Relaxed point defects in LaBiS2O (P21/m)

Each is one defect in a periodic cell, named by the atoms that it adds and removes. Nearby atoms may have rearranged, and its site needn't be the most stable one. Unless it was free, the lattice is the bulk crystal's, which may come from another functional.

Bi in place of one O atom (Bi17La16O15S32, charge +3), loosely relaxed in r2SCAN+rVV10:
80
Lattice="8.1099 -8.0632 0.0502 8.1099 8.0632 0.0502 0.0571 0 13.9889" pbc="T T T"
O 9.068 -0.971 0.057
O 9.067 2.986 0.06
Bi 4.01 1.015 0.296
O 6.928 1.005 0.447
La 9.12 -3.054 1.211
La 4.974 -3.028 1.168
La 13.082 -3.022 1.213
La 9.12 5.07 1.212
La 8.905 -7.055 1.287
La 9.182 1.006 1.341
La 13.119 1.006 1.31
S 7.052 -5.033 2.646
La 5.744 0.997 2.617
S 11.148 -1.059 2.708
S 15.165 -1.018 2.695
S 3.142 -0.921 2.688
S 3.137 2.933 2.681
S 11.149 3.072 2.712
S 7.278 -1.27 2.917
S 7.278 3.271 2.906
Bi 7.056 -5.066 5.155
Bi 3.031 -0.999 5.213
Bi 11.135 -1 5.211
Bi 15.169 -0.985 5.203
Bi 11.135 3.016 5.213
Bi 11.137 -5.046 5.255
S 1.221 0.99 5.441
S 5.253 -3.072 5.528
S 9.324 -3.086 5.543
Bi 7.179 -1.147 5.48
S 9.293 0.982 5.495
S 13.321 0.987 5.475
Bi 7.18 3.166 5.468
S 5.259 5.045 5.513
S 5.368 0.986 5.57
S 9.329 5.066 5.564
S 7.018 -5.046 8.536
S 6.986 -1.004 8.616
S 11.045 -0.991 8.609
S 15.133 -0.982 8.583
S 6.986 3.036 8.609
S 11.045 3.021 8.614
S 11.059 -5.006 8.726
S 2.945 -1.019 8.675
Bi 5.155 -3.08 8.809
Bi 9.196 -3.01 8.82
Bi 1.086 1 8.788
Bi 5.145 0.998 8.843
Bi 9.195 5.008 8.828
Bi 5.156 5.081 8.807
Bi 9.201 0.999 8.885
Bi 13.276 0.998 8.857
S 9.147 -7.058 11.349
S 5.124 -3.079 11.312
S 9.028 -2.905 11.33
S 9.032 4.918 11.338
S 13.238 -2.972 11.358
S 5.053 1.003 11.361
S 9.087 1.006 11.399
S 13.226 1.006 11.36
La 2.944 -1.262 12.321
La 11.048 -4.785 12.359
La 7.091 -5.033 12.723
La 11.156 -0.953 12.729
La 11.157 2.968 12.735
La 15.203 -1.014 12.773
La 7.097 -0.939 12.855
La 7.101 2.954 12.852
O 4.87 -0.985 13.779
O 4.869 3.004 13.762
O 9.228 -5.117 13.939
O 11.135 -2.997 13.902
O 1.123 -0.929 13.891
O 11.137 5.011 13.909
O 7.097 -2.988 14.007
O 13.19 -1.014 14.017
O 11.182 1.006 14.035
O 15.205 1.007 14.048
O 13.19 3.026 14.02
O 7.098 5.002 14.006

Bi in place of one O atom (Bi17La16O15S32, charge +5), loosely relaxed in r2SCAN+rVV10:
80
Lattice="8.1099 -8.0632 0.0502 8.1099 8.0632 0.0502 0.0571 0 13.9889" pbc="T T T"
O 7.114 -7.056 0.139
O 5.075 -5.019 0.128
O 3.07 -3.051 0.122
O 5.098 -0.986 0.119
O 5.1 2.998 0.129
O 7.216 -3.07 0.16
O 11.182 -2.997 0.182
O 9.164 -1 0.191
O 13.186 -1.033 0.182
O 7.165 1.003 0.182
O 11.181 1.005 0.194
O 9.166 3.007 0.193
O 7.215 5.079 0.164
La 8.991 -7.053 1.486
La 5.137 -3.056 1.452
La 9.18 -2.905 1.486
La 5.304 1.004 1.477
La 9.191 1.004 1.499
La 13.18 1.007 1.472
La 9.183 4.915 1.481
La 5.139 5.069 1.464
S 3.021 -0.934 2.582
S 3.017 2.946 2.585
S 7.178 -5.026 2.672
S 7.184 7.043 2.663
S 7.133 -1.013 2.794
S 11.189 -1.027 2.821
S 7.139 3.024 2.795
S 11.191 3.046 2.821
Bi 2.996 -1.03 5.1
Bi 7.002 -5.004 5.22
Bi 11.099 -5.008 5.158
Bi 7.057 -0.974 5.319
Bi 11.077 -0.992 5.336
Bi 15.107 -1.03 5.261
S 1.14 0.991 5.346
Bi 7.056 3.01 5.319
Bi 11.076 3.027 5.335
S 5.175 -3.007 5.418
S 13.297 1.001 5.435
S 5.17 5.001 5.383
S 9.258 -3.068 5.486
S 5.202 1.002 5.489
S 9.235 1 5.541
S 9.262 5.073 5.498
Bi 9.119 -7.08 8.299
S 6.91 -4.951 8.342
S 14.987 -1.074 8.355
S 6.967 -0.995 8.603
S 11.022 -0.992 8.614
S 6.972 3.046 8.608
S 11.017 3.045 8.617
Bi 5.146 -3.04 8.719
Bi 5.142 5.037 8.728
S 10.906 -5.164 8.814
Bi 9.156 -3.048 8.934
S 2.81 -0.864 8.886
Bi 5.178 1.008 8.944
Bi 9.2 1 8.939
Bi 13.116 0.997 8.905
Bi 9.161 5.042 8.966
S 7.847 -7.065 10.732
S 5.304 -3.208 11.262
S 5.304 5.223 11.265
S 9.207 -3.051 11.445
S 12.993 1 11.421
S 5.205 1.014 11.486
S 9.166 1.001 11.453
S 9.2 5.036 11.472
Bi 1.796 1.016 11.917
La 3.508 -1.477 12.618
La 11.62 -4.569 12.683
La 7.063 -5.012 12.87
La 7.275 -1.007 12.885
La 15.175 -1.039 12.927
La 11.215 -0.926 12.889
La 11.215 2.936 12.885
La 7.273 3.014 12.889
O 9.545 -5.593 13.549
O 1.442 -0.446 13.488

Bi in place of one O atom (Bi17La16O15S32, charge +4, atomic moments summing to 0.8 μB), loosely relaxed in r2SCAN+rVV10:
80
Lattice="8.1099 -8.0632 0.0502 8.1099 8.0632 0.0502 0.0571 0 13.9889" pbc="T T T"
Bi 4.384 1.009 0.084
O 11.084 1.006 0.09
O 15.197 1.006 0.11
O 6.578 1.007 0.358
La 4.987 -3.07 1.178
La 9.113 -3.047 1.229
La 13.096 -2.982 1.229
La 9.112 5.058 1.23
La 8.996 -7.057 1.334
La 9.103 1.005 1.332
La 13.125 1.006 1.338
S 7.081 -5.034 2.655
S 11.107 -1.033 2.702
S 15.192 -1.015 2.707
S 3.152 -0.927 2.709
S 3.153 2.939 2.707
S 11.108 3.049 2.703
La 5.513 1.004 2.807
S 7.212 -1.183 2.889
S 7.214 3.191 2.886
Bi 7.051 -5.067 5.164
Bi 3.004 -1.016 5.247
Bi 11.129 -0.978 5.204
Bi 15.164 -0.977 5.215
Bi 11.129 2.999 5.205
Bi 11.114 -5.026 5.294
S 5.247 -3.065 5.515
S 9.297 -3.064 5.527
Bi 7.184 -1.168 5.468
S 1.213 0.996 5.455
S 9.282 0.988 5.513
S 13.307 0.993 5.464
Bi 7.179 3.189 5.466
S 5.252 5.051 5.508
S 9.304 5.055 5.549
S 5.324 0.994 5.649
S 7.035 -5.057 8.528
S 6.992 -1.006 8.622
S 11.052 -0.996 8.599
S 15.149 -0.974 8.584
S 6.993 3.036 8.619
S 11.052 3.022 8.604
S 11.075 -5.003 8.715
S 2.961 -1.024 8.664
Bi 5.167 -3.106 8.797
Bi 9.217 -3.016 8.795
Bi 13.277 -2.959 8.848
Bi 1.113 0.999 8.816
Bi 5.171 0.997 8.789
Bi 9.216 5.01 8.804
Bi 9.211 0.998 8.885
Bi 13.293 0.998 8.866
S 5.13 -3.137 11.301
S 9.046 -2.922 11.315
S 1.095 1.003 11.333
S 5.066 1.004 11.344
S 9.047 4.932 11.324
S 13.242 -2.916 11.351
S 9.062 1.004 11.401
S 13.239 1.005 11.372
La 2.951 -1.329 12.337
La 11.059 -4.722 12.383
La 7.116 -5.078 12.743
La 7.095 -1.057 12.743
La 11.148 -0.921 12.745
La 11.148 2.932 12.745
La 7.096 3.069 12.744
La 15.224 -0.974 12.796
O 4.919 -1.125 13.75
O 4.918 3.139 13.746
O 11.115 -2.945 13.92
O 1.209 -0.902 13.913
O 11.115 4.957 13.923
O 9.321 -5.15 13.961
O 7.129 -3.045 13.997
O 13.193 -0.983 14.025
O 9.04 -0.938 14.04
O 9.04 2.949 14.041
O 13.193 2.994 14.023
O 7.128 5.056 14.001

One O vacancy (Bi32La32O31S64, charge +2), relaxed in r2SCAN+rVV10:
159
Lattice="0 16.1264 0 -0.0571 8.0632 -13.9889 -16.2199 0 -0.1004" pbc="T T T"
O -15.254 15.107 -14.076
O -11.223 15.106 -14.053
O -13.236 17.133 -14.065
O -15.254 19.161 -14.075
O -11.223 19.16 -14.052
O -9.186 9.07 -13.985
O -1.015 13.049 -13.992
O -5.125 13.094 -14.016
O -9.189 17.133 -14.04
O -5.125 17.134 -14.014
O -1.061 17.135 -13.992
O -7.171 19.164 -14.031
O -3.084 19.166 -14.006
O -5.124 21.175 -14.016
O -1.014 21.22 -13.992
O -1.067 9.071 -13.931
La -7.124 9.071 -12.771
La -15.246 13.087 -12.848
La -11.241 13.085 -12.826
La -7.165 13.09 -12.794
La -3.101 13.091 -12.767
La -15.273 17.134 -12.827
La -11.213 17.133 -12.803
La -7.163 17.133 -12.787
La -3.1 17.135 -12.763
La -15.245 21.183 -12.844
La -11.24 21.181 -12.824
La -7.163 21.178 -12.794
La -3.098 21.18 -12.765
La -15.436 9.071 -12.656
La -3.142 9.071 -12.742
La -11.05 9.071 -12.627
S -9.175 7.034 -11.37
S -13.251 7.107 -11.434
S -13.253 11.033 -11.438
S -9.179 11.111 -11.37
S -13.252 15.094 -11.403
S -9.216 15.104 -11.386
S -5.145 15.113 -11.359
S -13.254 19.175 -11.402
S -9.215 19.167 -11.387
S -5.145 19.159 -11.359
S -5.144 7.047 -11.348
S -1.108 7.041 -11.313
S -5.145 11.1 -11.348
S -1.108 11.108 -11.316
S -1.077 15.104 -11.337
S -1.077 19.167 -11.335
Bi -9.236 7.046 -8.853
Bi -13.302 7.063 -8.912
Bi -13.301 11.068 -8.915
Bi -9.236 11.085 -8.853
Bi -13.301 15.104 -8.901
Bi -9.25 15.106 -8.889
Bi -5.198 15.114 -8.865
Bi -5.199 19.142 -8.865
Bi -13.301 19.152 -8.9
Bi -9.25 19.15 -8.89
Bi -5.197 7.048 -8.847
Bi -1.151 7.045 -8.794
Bi -5.198 11.083 -8.847
Bi -1.152 11.085 -8.796
Bi -1.137 15.108 -8.838
Bi -1.138 19.148 -8.837
S -15.145 9.076 -8.657
S -15.139 5.064 -8.63
S -11.094 5.058 -8.599
S -7.042 5.05 -8.568
S -11.087 9.075 -8.639
S -7.042 9.075 -8.574
S -15.137 13.088 -8.636
S -11.094 13.094 -8.594
S -7.044 13.102 -8.568
S -15.137 17.139 -8.61
S -11.101 17.139 -8.597
S -7.042 17.137 -8.58
S -2.979 17.138 -8.562
S -2.982 5.05 -8.543
S -2.986 9.076 -8.547
S -2.982 13.102 -8.544
S -13.3 7.053 -5.563
S -13.299 11.081 -5.567
S -9.25 7.047 -5.528
S -5.18 7.048 -5.471
S -1.125 7.047 -5.469
S -9.251 11.085 -5.53
S -5.181 11.089 -5.471
S -1.125 11.089 -5.471
S -13.296 15.114 -5.509
S -9.257 15.121 -5.492
S -5.181 15.122 -5.464
S -1.114 15.121 -5.455
S -13.297 19.146 -5.507
S -9.256 19.139 -5.497
S -5.181 19.14 -5.464
S -1.112 19.139 -5.448
Bi -11.082 5.046 -5.268
Bi -15.147 5.052 -5.291
Bi -15.148 9.078 -5.269
Bi -15.147 13.102 -5.294
Bi -11.083 13.109 -5.265
Bi -7.03 5.04 -5.194
Bi -2.966 5.034 -5.166
Bi -11.087 9.077 -5.244
Bi -7.021 9.078 -5.193
Bi -2.978 9.078 -5.167
Bi -7.031 13.118 -5.193
Bi -2.966 13.12 -5.167
Bi -15.134 17.14 -5.245
Bi -11.093 17.141 -5.235
Bi -7.033 17.141 -5.208
Bi -2.959 17.141 -5.183
S -15.208 5.061 -2.775
S -15.197 9.07 -2.771
S -15.203 13.079 -2.776
S -7.097 5.027 -2.696
S -3.004 5.026 -2.669
S -11.123 5.059 -2.749
S -11.127 9.068 -2.747
S -7.088 9.069 -2.698
S -3.014 9.069 -2.674
S -11.125 13.079 -2.746
S -7.096 13.112 -2.695
S -3.004 13.113 -2.669
S -15.132 17.133 -2.725
S -11.19 17.132 -2.713
S -7.105 17.132 -2.703
S -2.994 17.132 -2.679
La -13.174 3.183 -1.509
La -13.173 14.96 -1.504
La -9.135 2.996 -1.296
La -5.063 3.025 -1.285
La -13.175 7.09 -1.346
La -9.13 7.05 -1.295
La -5.063 7.051 -1.269
La -13.175 11.049 -1.344
La -9.13 11.09 -1.294
La -5.063 11.09 -1.269
La -9.135 15.142 -1.296
La -5.063 15.116 -1.286
La -0.993 2.999 -1.241
La -0.998 7.051 -1.244
La -0.997 11.093 -1.244
La -0.993 15.143 -1.241
O -15.045 2.862 -0.095
O -11.32 2.858 -0.073
O -7.11 3.012 -0.056
O -13.179 5.035 -0.142
O -9.18 4.985 -0.057
O -13.179 13.106 -0.14
O -9.179 13.156 -0.056
O -7.11 15.129 -0.055
O -15.046 15.279 -0.092
O -11.318 15.283 -0.07
O -5.068 1.008 -0.031
O -3.03 3.013 -0.027
O -7.115 7.04 -0.043
O -3.027 7.041 -0.018
O -3.03 15.13 -0.028
